Relaxed point defects in NdNiGe (Pnma)

Each is one defect in a periodic cell, named by the atoms that it adds and removes. Nearby atoms may have rearranged, and its site needn't be the most stable one. Unless it was free, the lattice is the bulk crystal's, which may come from another functional.

One Ni vacancy (Ge16Nd16Ni15), relaxed in r2SCAN:
47
Lattice="-7.2636 0 7.2658 7.2636 -8.6571 0 14.5273 -17.3142 14.5316" pbc="T T T"
Ni -1.334 -1.093 3.041
Ni 8.674 -11.932 4.221
Ge 5.682 -7.575 4.284
Ge -1.362 -3.239 4.286
Nd 3.715 -5.387 5.108
Nd -3.549 -1.106 5.108
Nd 7.416 -9.623 5.636
Nd 0.108 -5.434 5.8
Ge 9.498 -11.886 6.601
Ge 2.239 -7.575 6.629
Ni -2.281 -3.249 6.648
Ni 4.963 -7.575 6.675
Ni 9.506 -14.069 7.841
Ni 2.242 -9.738 7.841
Ge 5.08 -9.72 7.888
Ge -2.203 -5.442 7.916
Nd 7.164 -11.849 8.679
Nd -0.063 -7.575 8.871
Nd 10.818 -16.232 9.432
Nd 3.575 -11.927 9.38
Ge 8.701 -13.94 10.165
Ge 1.438 -9.867 10.165
Ni 5.937 -9.745 10.302
Ni -1.334 -5.4 10.307
Ni 15.937 -20.533 11.486
Ge 13.124 -16.232 11.544
Ge 5.902 -11.911 11.552
Nd 11.035 -14.044 12.372
Nd 3.772 -9.763 12.372
Nd 7.416 -14.184 12.902
Nd 14.635 -18.373 13.066
Ge 16.761 -20.578 13.867
Ni 4.983 -11.9 13.914
Ge 9.632 -16.232 13.975
Ni 12.277 -16.232 13.951
Ni 16.769 -22.723 15.11
Ni 9.506 -18.398 15.11
Ge 12.324 -18.365 15.182
Ge 5.08 -14.087 15.154
Nd 14.427 -20.615 15.945
Nd 7.204 -16.232 15.979
Nd 10.838 -20.537 16.646
Nd 18.052 -24.889 16.736
Ge 15.92 -22.72 17.509
Ge 8.656 -18.402 17.509
Ni 5.937 -14.062 17.568
Ni 15.844 -24.889 18.75
